Relaxed surfaces of Ti2ZnN (Cmcm)

Miller indices refer to the conventional cell with roughly a = 3.0 Å, b = 16.3 Å, c = 4.2 Å. A slab's termination, or an adsorbate's site, needn't be the most stable one. Unless it was free, the lattice is the bulk crystal's, which may come from another functional.

A (150) slab (10 N, 20 Ti and 10 Zn atoms), relaxed in r2SCAN:
40
Lattice="4.1452 0 0 0 11.0362 0 0 0 24.3855" pbc="T T F"
Zn 1.036 4.313 7.51
N 3.109 0.648 7.599
Ti 1.036 0.51 7.742
N 1.036 9.468 7.705
Ti 3.109 2.632 7.822
Ti 1.036 7.428 7.995
Ti 3.109 9.689 7.95
Zn 3.109 5.527 8.185
Zn 1.036 2.531 9.59
Ti 3.109 0.678 9.835
Ti 1.036 9.545 9.861
N 1.036 7.457 9.996
N 3.109 9.651 9.995
Ti 1.036 5.395 10.121
Ti 3.109 7.58 10.081
Zn 3.109 3.513 10.477
Zn 1.036 0.519 11.764
Ti 1.036 7.499 12.048
Ti 3.109 9.698 12.025
N 1.036 5.425 12.19
N 3.109 7.638 12.196
Ti 3.109 5.565 12.337
Ti 1.036 3.366 12.36
Zn 3.109 1.508 12.621
Zn 1.036 9.55 13.909
Ti 1.036 5.484 14.304
Ti 3.109 7.668 14.265
N 1.036 3.413 14.391
N 3.109 5.606 14.389
Ti 3.109 3.519 14.525
Ti 1.036 1.349 14.55
Zn 3.109 10.533 14.796
Zn 1.036 7.536 16.2
Ti 1.036 3.375 16.435
Ti 3.109 5.635 16.391
Ti 3.109 1.517 16.643
Ti 1.036 10.431 16.564
N 3.109 3.595 16.681
N 1.036 1.379 16.787
Zn 3.109 8.751 16.875

A (001) slab (6 N, 12 Ti and 6 Zn atoms), relaxed in r2SCAN:
24
Lattice="2.9915 0 0 -1.4958 8.1157 0 0 0 25.0631" pbc="T T F"
N 1.496 3.301 7.246
Zn 0 7.53 7.267
Ti 0 4.68 7.415
Ti 0 1.918 7.537
Zn 1.496 0.666 9.439
Ti 1.496 3.458 9.431
N 0 4.907 9.428
Ti 1.496 6.339 9.398
Ti 0 1.828 11.503
N 1.496 3.246 11.487
Ti 0 4.696 11.49
Zn 0 7.458 11.501
Zn 1.496 0.658 13.562
Ti 1.496 3.42 13.573
N 0 4.87 13.576
Ti 1.496 6.287 13.56
N 1.496 3.208 15.636
Ti 0 4.658 15.632
Zn 0 7.45 15.624
Ti 0 1.776 15.666
Ti 1.496 6.198 17.526
Ti 1.496 3.435 17.649
Zn 1.496 0.585 17.797
N 0 4.814 17.817

A (010) slab (4 N, 8 Ti and 4 Zn atoms), relaxed in r2SCAN:
16
Lattice="2.9915 0 0 0 4.1452 0 0 0 29.6241" pbc="T T F"
Zn 0 1.036 7.367
Ti 1.496 3.109 8.515
N 0 3.109 9.933
Ti 0 1.036 10.133
Ti 1.496 3.109 11.383
N 1.496 1.036 11.585
Ti 0 1.036 13.002
Zn 1.496 3.109 14.161
Zn 1.496 1.036 15.463
Ti 0 3.109 16.622
N 1.496 3.109 18.039
Ti 1.496 1.036 18.241
Ti 0 3.109 19.491
N 0 1.036 19.691
Ti 1.496 1.036 21.109
Zn 0 3.109 22.257

A (130) slab (8 N, 16 Ti and 8 Zn atoms), relaxed in r2SCAN with the first 13 atoms held:
32
Lattice="4.1452 0 0 0 9.2736 0 0 0 25.0597" pbc="T T F"
N 3.109 4.266 10.589
N 1.036 2.113 11.108
Ti 3.109 2.275 11.198
Ti 1.036 0.145 11.729
Zn 1.036 6.53 11.841
Zn 3.109 7.674 12.474
Ti 3.109 4.786 12.586
Ti 1.036 2.656 13.117
N 3.109 2.818 13.207
N 1.036 0.665 13.726
Ti 3.109 0.828 13.816
Ti 1.036 7.971 14.347
Zn 1.036 5.083 14.459
Ti 3.109 7.558 7.57
N 3.109 5.64 7.83
Ti 1.036 5.539 7.992
N 1.036 3.515 8.417
Ti 3.109 3.778 8.605
Ti 1.036 1.622 9.145
Zn 1.036 8.005 9.147
Zn 3.109 9.176 9.826
Ti 3.109 6.236 9.973
Ti 1.036 4.114 10.504
Zn 3.109 6.271 14.995
Ti 3.109 3.263 15.273
Ti 1.036 1.155 15.756
N 3.109 1.323 15.857
Ti 3.109 8.629 16.349
N 1.036 8.565 16.51
Ti 1.036 6.603 16.775
Zn 1.036 3.88 16.877
Zn 3.109 5.171 17.516

A (131) slab (10 N, 20 Ti and 10 Zn atoms), relaxed in r2SCAN:
40
Lattice="5.112 0 0 -2.486 8.8941 0 0 0 25.2513" pbc="T T F"
Ti 2.647 7.945 7.509
N 1.898 6.189 7.898
Zn 3.403 3.232 8.135
Ti 2.635 0.519 8.2
Zn 0.109 1.624 8.37
Ti 1.07 4.471 8.418
N -0.755 7.656 8.451
Ti -1.572 5.883 9.053
Ti 0.936 7.055 9.493
Zn 1.781 2.348 10.11
N 0.125 5.202 10.065
Ti -1.626 8.506 10.234
Ti -0.697 3.395 10.636
N 2.649 6.689 10.743
Zn 3.415 0.626 10.761
Ti 1.799 4.895 11.259
Ti -0.755 6.011 11.758
N 3.469 4.195 12.282
Zn -0.002 1.328 12.39
Ti 1.814 7.47 12.452
Ti 2.563 2.416 12.799
Zn -0.733 8.558 12.861
N 0.907 5.691 12.97
Ti 0.019 3.876 13.493
Ti 2.577 4.991 13.993
Zn 3.448 0.367 14.49
N 1.728 3.198 14.508
Ti -0.038 6.492 14.616
Ti 0.891 1.38 15.017
Zn 2.596 7.539 15.141
N -0.861 4.685 15.187
Ti 3.441 2.832 15.759
Ti 0.837 4.004 16.198
N 0.02 2.23 16.8
Ti 3.307 5.415 16.834
Zn -0.844 8.263 16.881
Ti 4.227 0.473 17.051
Zn 0.974 6.654 17.116
N 2.478 3.698 17.353
Ti 1.73 1.942 17.742

A (041) slab (8 N, 16 Ti and 8 Zn atoms), relaxed in r2SCAN:
32
Lattice="2.9915 0 0 -1.4958 11.6016 0 0 0 25.7507" pbc="T T F"
Ti 0 2.555 7.428
Ti 1.496 5.105 7.73
Zn 0 7.342 8.181
N 1.496 1.475 8.271
N 0 4.119 8.694
Zn 0 9.77 8.783
Ti 0 0.542 9.307
Ti 1.496 3.099 9.729
Ti 0 5.467 10.283
Ti 1.496 8.089 10.513
Zn 0 10.399 11.157
N 1.496 4.464 11.318
N 0 7.101 11.556
Zn 1.496 1.197 11.662
Ti 0 3.489 12.333
Ti 1.496 6.103 12.615
Ti 0 8.461 13.136
Ti 1.496 11.075 13.417
Zn 1.496 1.765 14.088
N 1.496 7.463 14.195
N 0 10.1 14.433
Zn 1.496 4.165 14.593
Ti 0 6.475 15.237
Ti 1.496 9.097 15.468
Ti 0 11.465 16.022
Ti 0 2.421 16.443
Zn 1.496 4.794 16.967
N 1.496 10.445 17.057
N 1.496 1.487 17.479
Zn 1.496 7.222 17.57
Ti 0 9.459 18.021
Ti 0 0.408 18.323

A (281) slab (18 N, 36 Ti and 18 Zn atoms), relaxed in r2SCAN:
72
Lattice="8.8137 0 0 -2.3761 9.8761 0 0 0 24.9647" pbc="T T F"
Ti 2.899 9.052 7.475
N 5.679 1.099 7.669
Zn 6.939 6.096 7.927
Ti 0.527 7.237 7.918
N 0.952 9.195 7.884
Ti 6.237 2.94 8.118
Zn 0.019 4.494 8.118
Ti 3.811 1.214 8.467
Ti -0.924 9.663 8.595
N 1.897 1.784 8.801
Zn 2.974 6.674 8.903
Ti 5.361 8.028 8.968
N 8.314 0.053 9.098
Zn 4.886 5.17 9.114
Ti 2.372 3.729 9.208
Ti -0.02 1.996 9.475
Ti 6.373 0.573 9.571
N 6.827 2.595 9.981
Ti 1.506 8.777 9.99
Zn -0.961 7.414 10.13
Zn 1.007 5.936 10.286
N 4.39 0.861 10.378
Ti 7.275 4.572 10.363
Ti 4.865 2.833 10.684
Ti 2.404 1.389 10.863
N 2.923 3.394 11.151
Ti 6.412 9.565 11.173
Zn 3.956 8.231 11.268
N 0.458 1.667 11.494
Ti 3.445 5.372 11.472
Zn 5.909 6.75 11.466
Ti 0.972 3.638 11.826
Ti 7.333 2.215 11.939
Ti 4.878 0.499 12.304
N -0.982 4.203 12.291
Zn 0.048 9.021 12.425
Zn 1.983 7.525 12.54
N 5.389 2.466 12.674
Ti -0.471 6.171 12.661
Ti 5.888 4.454 13.026
Ti 3.435 3.031 13.139
Ti 0.962 1.297 13.493
N 3.949 5.003 13.47
Zn 4.936 9.795 13.498
Zn -1.925 8.314 13.696
N 1.484 3.275 13.814
Ti 4.433 6.98 13.791
Ti 2.003 5.28 14.102
Ti -0.458 3.836 14.281
Ti 5.946 2.097 14.602
N 0.017 5.808 14.586
Zn 3.4 0.733 14.679
Zn 2.991 9.131 14.835
N 6.394 4.075 14.984
Ti 0.524 7.768 14.974
Ti 6.848 6.096 15.394
Ti 4.427 4.673 15.49
Ti 2.035 2.94 15.757
Zn 8.334 1.499 15.85
N 4.907 6.616 15.867
Ti 5.484 8.517 15.997
Zn -0.943 9.872 16.062
N 2.51 4.885 16.164
Ti 2.954 6.882 16.37
Ti 0.595 5.456 16.498
Zn 4.388 2.175 16.847
Ti 6.984 3.729 16.847
Zn 6.281 0.573 17.038
Ti 1.504 9.308 17.047
N 1.079 7.35 17.08
N -1.272 5.57 17.295
Ti -0.869 7.493 17.49

A (061) slab (10 N, 20 Ti and 10 Zn atoms), relaxed in r2SCAN:
40
Lattice="2.9915 0 0 -1.4958 14.8497 0 0 0 26.3779" pbc="T T F"
Ti 0 5.376 7.481
Ti 1.496 2.795 7.624
Zn 1.496 7.668 7.583
N 0 1.862 8.637
N 1.496 4.552 8.595
Ti 0 8.687 9.727
Zn 1.496 10.986 9.651
Zn 1.496 13.513 9.744
Ti 1.496 1.114 9.813
Ti 0 3.711 9.791
Ti 1.496 6.117 9.948
N 1.496 7.923 10.907
N 0 5.306 11.142
Ti 0 12.154 11.74
Zn 0 2.185 12.032
Zn 1.496 14.585 11.952
Ti 0 7.151 12.131
Ti 1.496 9.565 12.133
Ti 1.496 4.538 12.309
N 1.496 11.444 12.987
N 0 8.806 13.391
Ti 1.496 0.862 14.069
Ti 0 10.684 14.245
Ti 1.496 13.098 14.247
Zn 0 3.214 14.346
Zn 0 5.664 14.425
Ti 1.496 8.095 14.638
N 0 0.094 15.236
N 0 12.326 15.471
Ti 0 14.132 16.43
Ti 0 1.689 16.587
Ti 1.496 4.285 16.565
Zn 0 6.736 16.634
Zn 0 9.263 16.727
Ti 1.496 11.562 16.651
N 0 3.538 17.741
N 1.496 0.848 17.783
Ti 1.496 2.604 18.754
Zn 0 12.582 18.795
Ti 0 0.023 18.897

A (051) slab (18 N, 36 Ti and 18 Zn atoms), relaxed in r2SCAN:
72
Lattice="2.9915 0 0 0 26.3256 0 0 0 27.1945" pbc="T T F"
Ti 1.496 3.911 7.475
Ti 0 6.491 7.533
Zn 1.496 8.767 7.815
N 0 2.903 8.415
N 1.496 5.582 8.583
Ti 0 18.681 8.645
Ti 1.496 21.246 8.691
Zn 0 23.515 8.918
Zn 0 25.989 9.272
Ti 1.496 2.076 9.538
N 1.496 17.688 9.592
Ti 0 4.65 9.71
N 0 20.363 9.75
Ti 0 9.613 10.033
Ti 1.496 7.034 10.053
Zn 1.496 11.911 10.139
Zn 1.496 14.422 10.432
Ti 0 16.858 10.711
Ti 1.496 19.452 10.879
N 1.496 8.759 11.149
N 0 6.132 11.179
Ti 0 21.862 11.199
Ti 1.496 24.488 11.163
Zn 0 0.524 11.572
Zn 0 2.952 11.834
Ti 1.496 5.276 12.285
Ti 0 7.892 12.308
Ti 0 12.91 12.316
N 1.496 20.97 12.328
N 0 23.617 12.302
Ti 1.496 10.296 12.5
Zn 1.496 15.317 12.718
Zn 1.496 17.761 12.99
Ti 0 20.104 13.437
N 1.496 12.1 13.5
Ti 1.496 22.733 13.457
N 0 9.438 13.694
Ti 0 25.131 13.738
Ti 1.496 1.435 13.758
Zn 0 3.778 14.205
Zn 0 6.222 14.476
Ti 0 11.242 14.695
N 0 0.569 14.867
Ti 1.496 8.629 14.879
Ti 1.496 13.647 14.886
Ti 0 16.263 14.91
N 1.496 24.248 14.892
Zn 1.496 18.587 15.361
Zn 1.496 21.014 15.623
N 0 12.78 16.046
N 1.496 15.407 16.016
Ti 0 23.376 16.032
Ti 1.496 26.002 15.996
Ti 0 2.087 16.315
Ti 1.496 4.681 16.484
Zn 0 7.117 16.763
Zn 0 9.628 17.055
Ti 0 14.505 17.142
Ti 1.496 11.926 17.162
N 1.496 1.176 17.444
Ti 1.496 16.888 17.485
N 0 3.85 17.603
Ti 0 19.462 17.656
Zn 1.496 21.875 17.923
Zn 1.496 24.35 18.277
Ti 0 0.293 18.503
Ti 1.496 2.858 18.55
N 0 15.956 18.612
N 1.496 18.635 18.78
Zn 0 12.772 19.38
Ti 1.496 15.048 19.661
Ti 0 17.628 19.719

A (031) slab (14 N, 28 Ti and 14 Zn atoms), relaxed in r2SCAN:
56
Lattice="2.9915 0 0 0 20.4477 0 0 0 26.9841" pbc="T T F"
Ti 0 3.017 7.472
Ti 1.496 5.524 8.124
Zn 1.496 18.881 8.147
N 1.496 1.833 8.161
N 0 4.41 8.934
Zn 0 7.697 8.853
Ti 0 0.749 9.035
Ti 1.496 14.714 9.027
N 0 13.484 9.677
Ti 0 17.197 9.71
Ti 1.496 3.262 9.821
Zn 0 10.051 9.757
Ti 1.496 12.388 10.549
N 1.496 16.019 10.524
Zn 1.496 19.313 10.642
Ti 0 5.54 10.689
Ti 1.496 8.114 11.257
Ti 0 14.848 11.381
Zn 1.496 1.142 11.487
N 1.496 4.41 11.583
N 0 6.998 12.16
Zn 0 10.343 12.181
Ti 1.496 17.104 12.292
Ti 0 3.317 12.467
Zn 0 12.655 13.002
Ti 0 19.632 12.981
Ti 1.496 5.865 13.085
N 0 15.944 13.152
N 1.496 18.509 13.832
Ti 0 8.14 13.899
Zn 1.496 1.35 13.983
Ti 1.496 14.821 14.003
Ti 1.496 10.688 14.518
Ti 0 17.349 14.692
Zn 1.496 3.662 14.803
N 1.496 7.008 14.824
N 0 9.596 15.401
Zn 0 12.863 15.497
Ti 1.496 19.605 15.603
Ti 0 5.891 15.728
Ti 1.496 8.465 16.295
Zn 0 15.14 16.342
Ti 0 1.618 16.435
N 0 18.434 16.46
Zn 1.496 3.955 17.227
Ti 0 10.743 17.164
N 1.496 0.521 17.307
Ti 1.496 17.256 17.274
Ti 1.496 13.256 17.949
N 1.496 9.596 18.05
Ti 0 19.739 17.957
Zn 1.496 6.308 18.131
N 0 12.172 18.823
Zn 0 15.572 18.837
Ti 0 8.482 18.86
Ti 1.496 10.988 19.512

A (021) slab (6 N, 12 Ti and 6 Zn atoms), relaxed in r2SCAN:
24
Lattice="2.9915 0 0 -1.4958 9.1131 0 0 0 24.5236" pbc="T T F"
Zn 0 6.245 7.324
Ti 0 1.872 7.434
N 1.496 0.555 7.87
Ti 1.496 4.224 8.536
Ti 1.496 8.426 8.522
N 0 2.923 9.126
Ti 1.496 1.624 9.778
Zn 0 6.196 9.802
Zn 0 8.305 11.013
Ti 0 3.7 11.056
N 1.496 2.407 11.713
Ti 1.496 6.071 12.158
Ti 0 1.157 12.366
N 0 4.821 12.811
Ti 1.496 3.528 13.468
Zn 0 8.035 13.51
Zn 1.496 1.032 14.722
Ti 0 5.603 14.745
N 1.496 4.304 15.397
Ti 0 3.003 15.988
Ti 1.496 7.915 16.001
N 0 6.672 16.654
Ti 1.496 5.356 17.09
Zn 1.496 0.983 17.2

A (261) slab (18 N, 36 Ti and 18 Zn atoms), relaxed in r2SCAN:
72
Lattice="8.8137 0 0 1.5231 9.1477 0 0 0 25.9761" pbc="T T F"
Ti 1.383 0.747 7.497
Zn 7.007 6.948 7.797
Ti 9.372 8.076 7.753
N 1.767 2.634 7.933
N 8.247 0.837 7.951
Ti 2.275 4.417 8.601
Zn 2.974 7.353 8.597
Ti 6.355 1.203 8.699
Ti 8.717 2.643 8.735
Zn 4.913 5.862 8.726
Ti 5.338 8.725 8.843
N 4.406 1.432 9.229
N 6.807 3.152 9.155
Ti 7.319 5.034 9.73
Ti 2.463 1.878 9.754
Ti 4.892 3.291 9.839
Zn 9.792 6.443 9.876
Ti 8.82 0.16 9.976
Zn 7.908 8.016 10.046
N 2.921 3.829 10.404
N 0.487 2.06 10.598
Ti 3.416 5.748 10.996
Ti 7.317 2.521 11.14
Ti 0.963 3.969 11.143
Zn 5.907 7.096 11.113
Ti 4.858 0.802 11.25
Zn 3.956 8.602 11.154
N 7.836 4.472 11.672
N 5.368 2.731 11.789
Ti 3.425 3.219 12.306
Ti 8.352 6.381 12.27
Zn 7.333 0.089 12.378
Ti 5.885 4.644 12.37
Zn 1.996 7.752 12.367
Ti 0.984 1.452 12.473
N 3.929 5.145 12.896
N 1.493 3.354 13.08
Ti 4.438 7.047 13.503
Zn 3.426 0.747 13.609
Ti 8.351 3.855 13.606
Zn 6.903 8.41 13.598
Ti 5.884 2.118 13.706
Ti 1.997 5.279 13.67
N 8.868 5.768 14.187
N 6.4 4.026 14.304
Ti 9.378 7.696 14.726
Ti 4.459 4.53 14.833
Ti 6.919 5.977 14.836
Zn 2.989 9.044 14.823
Zn 8.329 1.403 14.863
Ti 2.006 2.751 14.98
N 4.935 6.439 15.378
N 2.501 4.67 15.572
Zn 6.328 0.482 15.93
Ti 5.415 8.339 16
Zn 4.444 2.056 16.1
Ti 9.344 5.207 16.137
Ti 6.917 3.464 16.246
Ti 2.959 6.62 16.222
N 9.83 7.067 16.747
N 7.429 5.347 16.821
Ti 1.608 8.921 17.133
Ti 5.519 5.855 17.241
Zn 0.509 2.636 17.25
Ti 7.881 7.296 17.277
Zn 2.449 1.146 17.379
Ti 3.147 4.081 17.375
N 3.656 5.865 18.043
N 5.989 7.662 18.025
Ti 4.864 0.423 18.223
Zn 7.229 1.55 18.179
Ti 4.039 7.751 18.479
